Relaxed structures: Cmc21 Ge2ON2(100) on Imma Zn2SnO4(011) [spinel (111)]

2 cells of Ge2ON2(100) on 2 of Zn2SnO4(011), with [010] along [100]; the film is strained by +4.4% and +4.1% in the plane and −1.6% along its normal. The learned potential PET-MAD placed the film on the substrate, for up to three pairs of terminations. DFT then relaxed up to 6 Å on each side of the interface, with the rest of the substrate held and the rest of the film rigid, and the same atoms of each slab alone.

The interface (32 Ge, 32 N, 96 O, 20 Sn and 40 Zn atoms), relaxed in r2SCAN+rVV10:
220
Lattice="5.9844 0 0 0 10.6713 0 0 0 57.6" pbc="T T F"
O 5.638 3.156 6.976
O 2.613 8.488 6.996
O 2.659 1.161 7.123
O 5.6 6.487 7.114
Zn 1.146 7.531 7.746
Zn 4.21 2.187 7.824
Zn 1.227 2.181 8.145
Sn 5.777 4.772 8.182
Zn 4.189 7.496 8.159
Sn 2.795 10.119 8.183
O 4.338 0.532 9.223
O 2.949 3.024 9.24
O 1.332 5.837 9.208
O 0.009 8.357 9.242
O 1.465 0.47 9.421
O 4.453 5.805 9.426
O 0.108 3.233 9.453
O 3.205 8.623 9.463
Zn 2.838 4.819 10.09
Zn 5.829 10.152 10.083
Sn 2.984 1.45 10.566
Sn 0.001 6.785 10.56
Zn 5.981 3.354 11.335
Zn 2.993 8.69 11.341
O 1.613 2.323 11.903
O 4.37 2.333 11.886
O 0.008 5.227 11.9
O 1.383 7.667 11.884
O 4.613 7.655 11.903
O 2.994 10.564 11.905
O 2.97 4.962 12.047
O 5.96 10.295 12.044
Zn 1.496 0.585 13.151
Zn 4.488 0.585 13.151
Sn 2.992 3.253 13.151
Zn 1.496 5.92 13.151
Zn 4.488 5.92 13.151
Sn 0 8.588 13.151
O 2.992 1.537 14.257
O 0 6.873 14.257
O 0 1.331 14.405
O 1.593 4.168 14.413
O 4.391 4.168 14.413
O 2.992 6.667 14.405
O 1.399 9.504 14.413
O 4.585 9.504 14.413
Zn 0 3.172 15.13
Zn 2.992 8.508 15.13
Sn 2.992 5.075 15.681
Sn 0 10.41 15.681
Zn 2.992 1.641 16.233
Zn 0 6.977 16.233
O 1.399 0.645 16.95
O 4.585 0.645 16.95
O 1.593 5.981 16.95
O 4.391 5.981 16.95
O 2.992 3.482 16.958
O 0 8.818 16.958
O 0 3.276 17.106
O 2.992 8.612 17.106
Sn 0 1.561 18.212
Zn 1.496 4.229 18.212
Zn 4.488 4.229 18.212
Sn 2.992 6.897 18.212
Zn 1.496 9.565 18.212
Zn 4.488 9.565 18.212
O 2.992 5.181 19.317
O 0 10.517 19.317
O 1.399 2.477 19.473
O 4.585 2.477 19.473
O 0 4.975 19.465
O 1.593 7.812 19.473
O 4.391 7.812 19.473
O 2.992 10.311 19.465
Zn 2.992 1.48 20.191
Zn 0 6.816 20.191
Sn 0 3.383 20.742
Sn 2.992 8.719 20.742
Zn 2.992 5.286 21.293
Zn 0 10.621 21.293
O 0 1.791 22.018
O 1.399 4.289 22.01
O 4.585 4.289 22.01
O 2.992 7.126 22.018
O 1.593 9.625 22.01
O 4.391 9.625 22.01
O 2.992 1.585 22.167
O 0 6.921 22.167
Zn 1.496 2.537 23.272
Zn 4.488 2.537 23.272
Sn 0 5.205 23.272
Zn 1.496 7.873 23.272
Zn 4.488 7.873 23.272
Sn 2.992 10.541 23.272
O 0 3.49 24.377
O 2.992 8.825 24.377
O 1.593 0.785 24.534
O 4.391 0.785 24.534
O 2.992 3.284 24.526
O 1.399 6.121 24.534
O 4.585 6.121 24.534
O 0 8.619 24.526
Zn 2.992 5.125 25.251
Zn 0 10.46 25.251
Sn 2.992 1.692 25.802
Sn 0 7.027 25.802
Zn 0 3.594 26.353
Zn 2.992 8.93 26.353
O 2.991 0.097 27.086
O 1.596 2.601 27.073
O 4.389 2.604 27.093
O 5.98 5.422 27.058
O 1.4 7.932 27.057
O 4.578 7.937 27.065
O 3.028 5.212 27.228
O 5.961 10.56 27.215
Zn 1.446 0.854 28.318
Zn 1.5 6.144 28.28
Zn 4.495 6.147 28.315
Sn 5.976 8.853 28.323
Zn 4.516 0.855 28.357
Sn 2.99 3.514 28.367
O 5.98 7.09 29.331
O 2.979 1.768 29.391
O 3.008 6.935 29.516
O 1.376 9.745 29.546
O 5.98 1.519 29.632
O 1.597 4.446 29.556
O 4.63 9.755 29.652
O 4.305 4.377 29.771
Zn 2.989 8.797 29.865
Zn 0.005 3.387 30.332
Sn 2.905 5.462 30.918
Sn 0.041 10.644 31.04
Zn 2.785 1.433 31.246
Zn 0.122 6.984 31.263
O 0.793 3.316 32.047
O 4.445 6.197 32.026
O 0.067 8.805 32.039
O 1.579 0.405 32.139
O 4.483 0.902 32.063
O 1.573 6.129 32.107
Ge 0.266 3.356 33.701
Ge 4.479 6.037 33.819
Ge 0.144 8.728 33.837
Ge 4.476 0.737 33.867
N 4.587 4.207 34.034
N 4.555 9.614 34.216
N 0.002 1.634 34.35
N 0.018 6.949 34.277
N 3.018 1.61 34.533
N 3.067 6.907 34.62
N 1.602 4.233 34.672
N 1.565 9.548 34.673
Ge 1.454 0.712 34.974
Ge 3.217 3.389 35.007
Ge 1.469 6.042 34.989
Ge 3.176 8.707 35.032
O 1.18 0.992 36.686
O 3.716 3.65 36.67
O 1.133 6.347 36.69
O 3.68 8.993 36.685
Ge 1.533 0.6 38.346
Ge 3.287 3.267 38.339
Ge 1.533 5.935 38.346
Ge 3.287 8.602 38.339
N 1.653 4.106 38.646
N 1.653 9.442 38.646
N 3.158 1.441 38.662
N 3.158 6.777 38.662
N 0.165 1.441 39.281
N 4.646 4.107 39.296
N 0.165 6.777 39.281
N 4.646 9.443 39.296
Ge 4.524 0.599 39.598
Ge 0.295 3.266 39.603
Ge 4.524 5.935 39.598
Ge 0.295 8.602 39.603
O 4.096 0.957 41.26
O 0.788 3.619 41.258
O 4.096 6.293 41.26
O 0.788 8.954 41.258
Ge 4.525 0.6 42.922
Ge 0.295 3.267 42.914
Ge 4.525 5.935 42.922
Ge 0.295 8.602 42.914
N 0.166 1.441 43.238
N 4.646 4.106 43.221
N 0.166 6.777 43.238
N 4.646 9.442 43.221
N 3.157 1.441 43.856
N 1.654 4.107 43.872
N 3.157 6.777 43.856
N 1.654 9.443 43.872
Ge 1.532 0.599 44.173
Ge 3.287 3.266 44.179
Ge 1.532 5.935 44.173
Ge 3.287 8.602 44.179
O 1.111 0.924 45.844
O 3.683 3.646 45.846
O 1.111 6.26 45.844
O 3.683 8.982 45.846
Ge 1.598 0.692 47.513
Ge 3.297 3.304 47.525
Ge 1.598 6.028 47.513
Ge 3.297 8.639 47.525
N 3.203 1.501 47.838
N 3.203 6.837 47.838
N 1.71 4.212 47.94
N 1.71 9.548 47.94
Ge 0.211 3.308 48.311
Ge 0.211 8.644 48.311
N 0.177 1.538 48.352
N 4.672 4.207 48.377
N 0.177 6.874 48.352
N 4.672 9.543 48.377
Ge 4.512 0.712 48.998
Ge 4.512 6.048 48.998
O 4.293 0.898 50.61
O 4.293 6.234 50.61

The strained slab of Cmc21 Ge2ON2(100) alone (32 Ge, 32 N and 16 O atoms), relaxed in r2SCAN+rVV10:
80
Lattice="5.9844 0 0 0 10.6713 0 0 0 32" pbc="T T F"
O 0.58 3.522 6.678
O 0.561 9.011 6.693
Ge 0.295 3.373 8.279
Ge 0.293 8.727 8.28
Ge 4.577 0.639 8.945
N 0.107 1.549 8.937
N 4.621 4.209 8.911
N 0.118 6.888 8.912
N 4.615 9.541 8.919
Ge 4.584 5.979 8.951
N 3.081 1.552 9.329
N 3.087 6.888 9.336
N 1.591 4.176 9.464
N 1.588 9.507 9.482
Ge 1.496 0.642 9.749
Ge 1.498 5.98 9.747
Ge 3.201 3.367 9.754
Ge 3.199 8.704 9.762
O 1.142 1.029 11.431
O 3.719 3.61 11.423
O 1.136 6.361 11.428
O 3.726 8.943 11.427
Ge 1.52 0.604 13.091
Ge 3.274 3.271 13.084
Ge 1.52 5.939 13.091
Ge 3.274 8.606 13.084
N 3.145 1.445 13.407
N 1.641 4.111 13.39
N 3.145 6.781 13.407
N 1.641 9.446 13.39
N 0.152 1.445 14.025
N 4.633 4.111 14.041
N 0.152 6.781 14.025
N 4.633 9.447 14.041
Ge 4.512 0.603 14.342
Ge 0.282 3.27 14.348
Ge 4.512 5.939 14.342
Ge 0.282 8.606 14.348
O 4.083 0.961 16.005
O 0.776 3.623 16.003
O 4.083 6.297 16.005
O 0.776 8.958 16.003
Ge 4.512 0.604 17.666
Ge 0.282 3.271 17.659
Ge 4.512 5.939 17.666
Ge 0.282 8.606 17.659
N 0.153 1.445 17.982
N 4.633 4.111 17.966
N 0.153 6.781 17.982
N 4.633 9.446 17.966
N 3.144 1.445 18.601
N 1.641 4.111 18.616
N 3.144 6.781 18.601
N 1.641 9.447 18.616
Ge 1.52 0.603 18.918
Ge 3.274 3.27 18.924
Ge 1.52 5.939 18.918
Ge 3.274 8.606 18.924
O 1.098 0.928 20.588
O 3.67 3.65 20.59
O 1.098 6.264 20.588
O 3.67 8.986 20.59
Ge 1.586 0.696 22.258
Ge 3.284 3.308 22.27
Ge 1.586 6.032 22.258
Ge 3.284 8.643 22.27
N 3.19 1.505 22.582
N 3.19 6.841 22.582
N 1.698 4.216 22.685
N 1.698 9.552 22.685
N 0.165 1.542 23.097
Ge 0.198 3.312 23.055
N 4.66 4.211 23.121
N 0.165 6.878 23.097
Ge 0.198 8.648 23.055
N 4.66 9.547 23.121
Ge 4.499 0.716 23.742
Ge 4.499 6.052 23.742
O 4.281 0.902 25.354
O 4.281 6.238 25.354

The interface (32 Ge, 32 N, 96 O, 20 Sn and 40 Zn atoms), relaxed in r2SCAN+rVV10:
220
Lattice="5.9844 0 0 0 10.6713 0 0 0 57.6" pbc="T T F"
O 0.385 3.166 6.971
O 3.375 8.499 6.975
O 3.368 1.16 7.106
O 0.375 6.496 7.109
Zn 1.829 2.198 7.765
Zn 4.825 7.536 7.761
Zn 4.784 2.167 8.147
Sn 0.211 4.777 8.172
Zn 1.789 7.5 8.152
Sn 3.202 10.114 8.171
O 1.658 0.525 9.197
O 3.005 3.026 9.234
O 4.651 5.859 9.195
O 0.009 8.362 9.236
O 4.524 0.464 9.416
O 5.815 3.26 9.443
O 1.532 5.799 9.418
O 2.813 8.6 9.444
Zn 3.155 4.82 10.075
Zn 0.162 10.155 10.075
Sn 3.001 1.45 10.552
Sn 0.007 6.785 10.552
Zn -0.001 3.353 11.324
Zn 2.991 8.686 11.326
O 1.611 2.333 11.869
O 4.368 2.323 11.895
O 5.977 5.226 11.888
O 1.374 7.657 11.894
O 4.604 7.669 11.871
O 2.985 10.561 11.888
O 3.014 4.961 12.033
O 0.022 10.297 12.033
Zn 1.496 0.585 13.138
Zn 4.488 0.585 13.138
Sn 2.992 3.253 13.138
Zn 1.496 5.92 13.138
Zn 4.488 5.92 13.138
Sn 0 8.588 13.138
O 2.992 1.537 14.244
O 0 6.873 14.244
O 0 1.331 14.392
O 1.593 4.168 14.4
O 4.391 4.168 14.4
O 2.992 6.667 14.392
O 1.399 9.504 14.4
O 4.585 9.504 14.4
Zn 0 3.172 15.118
Zn 2.992 8.508 15.118
Sn 2.992 5.075 15.669
Sn 0 10.41 15.669
Zn 2.992 1.641 16.22
Zn 0 6.977 16.22
O 1.399 0.645 16.937
O 4.585 0.645 16.937
O 2.992 3.482 16.945
O 1.593 5.981 16.937
O 4.391 5.981 16.937
O 0 8.818 16.945
O 0 3.276 17.094
O 2.992 8.612 17.094
Sn 0 1.561 18.199
Zn 1.496 4.229 18.199
Zn 4.488 4.229 18.199
Sn 2.992 6.897 18.199
Zn 1.496 9.565 18.199
Zn 4.488 9.565 18.199
O 2.992 5.181 19.304
O 0 10.517 19.304
O 1.399 2.477 19.461
O 4.585 2.477 19.461
O 0 4.975 19.453
O 1.593 7.812 19.461
O 4.391 7.812 19.461
O 2.992 10.311 19.453
Zn 2.992 1.48 20.178
Zn 0 6.816 20.178
Sn 0 3.383 20.729
Sn 2.992 8.719 20.729
Zn 2.992 5.286 21.28
Zn 0 10.621 21.28
O 0 1.791 22.006
O 1.399 4.289 21.997
O 4.585 4.289 21.997
O 2.992 7.126 22.006
O 1.593 9.625 21.997
O 4.391 9.625 21.997
O 2.992 1.585 22.154
O 0 6.921 22.154
Zn 1.496 2.537 23.259
Zn 4.488 2.537 23.259
Sn 0 5.205 23.259
Zn 1.496 7.873 23.259
Zn 4.488 7.873 23.259
Sn 2.992 10.541 23.259
O 0 3.49 24.365
O 2.992 8.825 24.365
O 1.593 0.785 24.521
O 4.391 0.785 24.521
O 2.992 3.284 24.513
O 1.399 6.121 24.521
O 4.585 6.121 24.521
O 0 8.619 24.513
Zn 2.992 5.125 25.238
Zn 0 10.46 25.238
Sn 2.992 1.692 25.79
Sn 0 7.027 25.79
Zn 0 3.594 26.341
Zn 2.992 8.93 26.341
O 4.387 2.616 27.048
O 2.982 0.095 27.055
O 1.579 2.59 27.051
O 5.979 5.441 27.071
O 1.418 7.917 27.053
O 4.594 7.939 27.052
O 3.045 5.231 27.203
O 0.028 10.546 27.218
Zn 4.509 0.821 28.263
Sn 2.955 3.526 28.302
Zn 1.554 6.194 28.289
Zn 4.453 6.249 28.276
Sn 0.028 8.824 28.322
Zn 1.466 0.862 28.409
O 3.029 1.794 29.339
O 0.032 7.075 29.42
O 1.628 4.486 29.517
O 4.555 9.704 29.513
O 3.05 6.846 29.593
O 1.381 9.724 29.612
O 5.905 1.468 29.712
O 4.332 4.273 29.824
Zn 3.056 8.708 30.207
Zn 5.945 5.089 30.501
Zn 4.105 2.401 30.86
Sn 5.867 10.544 30.89
Sn 2.888 5.338 31.007
Zn 0.621 7.61 31.647
O 1.153 5.822 31.826
O 2.848 3.49 32.014
O 2.495 8.452 32.02
O 4.74 1.059 32.113
O 4.504 5.965 32.061
O 5.709 9.134 32.181
Ge 2.739 8.822 33.705
Ge 2.747 3.532 33.794
Ge 4.419 6.178 33.835
Ge 4.437 0.88 33.864
N 2.829 10.656 34.063
N 2.85 5.306 34.235
N 4.269 2.649 34.325
N 4.261 7.947 34.293
N 1.288 2.636 34.493
N 1.304 7.988 34.571
N 5.83 0.017 34.697
N 5.841 5.333 34.66
Ge 1.471 0.851 35.002
Ge 5.724 3.528 35.022
Ge 1.456 6.204 35.026
Ge 5.707 8.856 34.988
O 1.976 0.628 36.669
O 5.424 3.202 36.71
O 1.927 5.924 36.692
O 5.393 8.582 36.7
Ge 1.575 0.979 38.358
Ge 5.805 3.647 38.351
Ge 1.575 6.314 38.358
Ge 5.805 8.983 38.351
N 5.934 0.138 38.674
N 1.454 2.808 38.657
N 5.934 5.473 38.674
N 1.454 8.143 38.657
N 2.943 0.138 39.292
N 4.446 2.807 39.308
N 2.943 5.473 39.292
N 4.446 8.143 39.308
Ge 4.568 0.979 39.61
Ge 2.813 3.648 39.615
Ge 4.568 6.315 39.61
Ge 2.813 8.983 39.615
O 4.996 0.621 41.272
O 2.319 3.296 41.27
O 4.996 5.957 41.272
O 2.319 8.631 41.27
Ge 4.567 0.979 42.934
Ge 2.813 3.647 42.926
Ge 4.567 6.314 42.934
Ge 2.813 8.983 42.926
N 2.942 0.138 43.25
N 4.446 2.808 43.233
N 2.942 5.473 43.25
N 4.446 8.143 43.233
N 5.935 0.138 43.868
N 1.454 2.807 43.883
N 5.935 5.473 43.868
N 1.454 8.143 43.883
Ge 1.575 0.979 44.185
Ge 5.805 3.648 44.191
Ge 1.575 6.315 44.185
Ge 5.805 8.983 44.191
O 1.997 0.654 45.855
O 5.409 3.268 45.857
O 1.997 5.99 45.855
O 5.409 8.604 45.857
Ge 1.509 0.886 47.525
Ge 5.795 3.611 47.537
Ge 1.509 6.222 47.525
Ge 5.795 8.946 47.537
N 5.889 0.077 47.85
N 5.889 5.413 47.85
N 1.397 2.702 47.952
N 1.397 8.038 47.952
Ge 2.897 3.606 48.322
Ge 2.897 8.941 48.322
N 2.93 0.04 48.364
N 4.42 2.707 48.388
N 2.93 5.376 48.364
N 4.42 8.043 48.388
Ge 4.58 0.867 49.01
Ge 4.58 6.202 49.01
O 4.798 0.68 50.622
O 4.798 6.016 50.622

The interface (32 Ge, 32 N, 96 O, 20 Sn and 40 Zn atoms), relaxed in r2SCAN+rVV10:
220
Lattice="5.9844 0 0 0 10.6713 0 0 0 57.6" pbc="T T F"
O 1.141 1.829 6.971
O 4.209 2.967 6.969
O 1.849 7.165 6.969
O 4.768 8.301 6.971
Zn 2.827 1.986 7.667
Zn 0.166 7.317 7.665
Sn 5.843 2.857 7.993
Sn 3.134 8.191 7.993
Zn 2.961 4.968 8.963
Zn 0.034 10.305 8.965
O 1.291 4.007 9.2
O 1.703 9.341 9.2
O 4.59 4.036 9.431
O 4.386 9.373 9.431
O 5.865 1.467 9.503
O 3.105 6.803 9.503
O 2.933 1.401 9.582
O 0.055 6.736 9.582
Sn 0.003 4.966 10.586
Sn 2.99 10.302 10.585
Zn 1.426 2.261 10.664
Zn 4.45 2.323 10.696
Zn 1.562 7.598 10.664
Zn 4.523 7.658 10.696
O 0.018 3.263 11.741
O 2.971 8.599 11.741
O 1.583 0.518 11.884
O 4.378 0.527 11.908
O 2.961 3.04 11.907
O 1.408 5.852 11.885
O 4.598 5.862 11.909
O 0.026 8.376 11.908
Zn 2.992 4.864 12.616
Zn 0 10.199 12.616
Sn 2.992 1.431 13.167
Sn 0 6.766 13.167
Zn 0 3.333 13.719
Zn 2.992 8.669 13.719
O 1.593 2.337 14.436
O 4.391 2.337 14.436
O 0 5.174 14.444
O 1.399 7.672 14.436
O 4.585 7.672 14.436
O 2.992 10.51 14.444
O 2.992 4.968 14.592
O 0 10.304 14.592
Zn 1.496 0.585 15.698
Zn 4.488 0.585 15.698
Sn 2.992 3.253 15.698
Zn 1.496 5.92 15.698
Zn 4.488 5.92 15.698
Sn 0 8.588 15.698
O 2.992 1.537 16.803
O 0 6.873 16.803
O 0 1.331 16.951
O 1.593 4.168 16.959
O 4.391 4.168 16.959
O 2.992 6.667 16.951
O 1.399 9.504 16.959
O 4.585 9.504 16.959
Zn 0 3.172 17.677
Zn 2.992 8.508 17.677
Sn 2.992 5.075 18.228
Sn 0 10.41 18.228
Zn 2.992 1.641 18.779
Zn 0 6.977 18.779
O 1.399 0.645 19.496
O 4.585 0.645 19.496
O 2.992 3.482 19.504
O 1.593 5.981 19.496
O 4.391 5.981 19.496
O 0 8.818 19.504
O 0 3.276 19.653
O 2.992 8.612 19.653
Sn 0 1.561 20.758
Zn 1.496 4.229 20.758
Zn 4.488 4.229 20.758
Sn 2.992 6.897 20.758
Zn 1.496 9.565 20.758
Zn 4.488 9.565 20.758
O 2.992 5.181 21.863
O 0 10.517 21.863
O 1.399 2.477 22.02
O 4.585 2.477 22.02
O 0 4.975 22.012
O 1.593 7.812 22.02
O 4.391 7.812 22.02
O 2.992 10.311 22.012
Zn 2.992 1.48 22.737
Zn 0 6.816 22.737
Sn 0 3.383 23.288
Sn 2.992 8.719 23.288
Zn 2.992 5.286 23.839
Zn 0 10.621 23.839
O 0 1.791 24.565
O 1.399 4.289 24.557
O 4.585 4.289 24.557
O 2.992 7.126 24.565
O 1.593 9.625 24.557
O 4.391 9.625 24.557
O 2.992 1.585 24.713
O 0 6.921 24.713
Zn 1.496 2.537 25.818
Zn 4.488 2.537 25.818
Sn 0 5.205 25.818
Zn 1.496 7.873 25.818
Zn 4.488 7.873 25.818
Sn 2.992 10.541 25.818
O 0.03 3.49 26.914
O 2.968 8.815 26.882
O 1.629 0.801 27.097
O 4.441 0.765 27.054
O 3.036 3.269 27.112
O 1.361 6.13 27.101
O 4.549 6.096 27.061
O 5.955 8.615 27.073
Zn 2.953 5.132 27.79
Zn 0.039 10.452 27.818
Sn 3.113 1.649 28.364
Sn 5.883 7.015 28.358
Zn 2.818 8.899 28.834
Zn 0.142 3.624 28.879
O 2.986 0.031 29.543
O 4.4 7.927 29.519
O 1.736 2.644 29.625
O 4.569 2.569 29.62
O 5.964 5.427 29.635
O 1.211 8.039 29.588
O 2.921 5.302 29.813
O 5.969 10.631 29.844
Zn 1.691 0.732 30.748
Sn 3.22 3.568 30.742
Zn 1.327 6.346 30.837
Sn 5.634 8.914 30.808
Zn 4.262 6.326 31.122
Zn 5.01 1.163 31.44
O 3.181 1.883 31.87
O 5.807 7.261 31.856
O 2.64 7.102 32.014
O 4.347 4.515 32.102
O 4.529 9.973 32.121
O 0.774 1.288 32.299
Ge 2.226 1.668 33.538
Ge 2.469 7.056 33.77
Ge 4.11 4.334 33.907
Ge 4.149 9.727 33.873
N 2.518 10.562 34.046
N 2.51 5.234 34.135
N 3.882 2.563 34.278
N 4.001 7.952 34.284
N 0.987 2.598 34.612
N 5.537 5.246 34.649
N 1.04 7.932 34.561
N 5.517 10.574 34.773
Ge 5.357 1.74 35.029
Ge 1.155 4.371 35.045
Ge 5.444 7.066 35.002
Ge 1.176 9.732 35.02
O 5.085 2.103 36.723
O 1.654 4.718 36.691
O 5.12 7.38 36.698
O 1.701 9.995 36.677
Ge 5.497 1.655 38.36
Ge 1.267 4.322 38.353
Ge 5.497 6.991 38.36
Ge 1.267 9.658 38.353
N 1.138 2.496 38.676
N 5.618 5.162 38.66
N 1.138 7.832 38.676
N 5.618 10.498 38.66
N 4.129 2.496 39.294
N 2.626 5.162 39.31
N 4.129 7.832 39.294
N 2.626 10.498 39.31
Ge 2.504 1.655 39.612
Ge 4.259 4.322 39.617
Ge 2.504 6.99 39.612
Ge 4.259 9.657 39.617
O 2.076 2.013 41.274
O 4.753 4.674 41.272
O 2.076 7.348 41.274
O 4.753 10.01 41.272
Ge 2.505 1.655 42.936
Ge 4.259 4.322 42.928
Ge 2.505 6.991 42.936
Ge 4.259 9.658 42.928
N 2.626 5.162 43.235
N 2.626 10.498 43.235
N 4.13 2.496 43.252
N 4.13 7.832 43.252
N 1.137 2.496 43.87
N 5.618 5.162 43.885
N 1.137 7.832 43.87
N 5.618 10.498 43.885
Ge 5.497 1.655 44.187
Ge 1.267 4.322 44.193
Ge 5.497 6.99 44.187
Ge 1.267 9.657 44.193
O 5.075 1.98 45.857
O 1.663 4.701 45.859
O 5.075 7.315 45.857
O 1.663 10.037 45.859
Ge 5.563 1.748 47.527
Ge 1.277 4.359 47.539
Ge 5.563 7.083 47.527
Ge 1.277 9.695 47.539
N 1.183 2.557 47.852
N 1.183 7.892 47.852
N 5.675 5.268 47.954
N 5.675 10.603 47.954
Ge 4.176 4.364 48.324
Ge 4.176 9.7 48.324
N 4.142 2.594 48.366
N 2.652 5.263 48.39
N 4.142 7.929 48.366
N 2.652 10.598 48.39
Ge 2.492 1.767 49.011
Ge 2.492 7.103 49.011
O 2.274 1.954 50.623
O 2.274 7.29 50.623
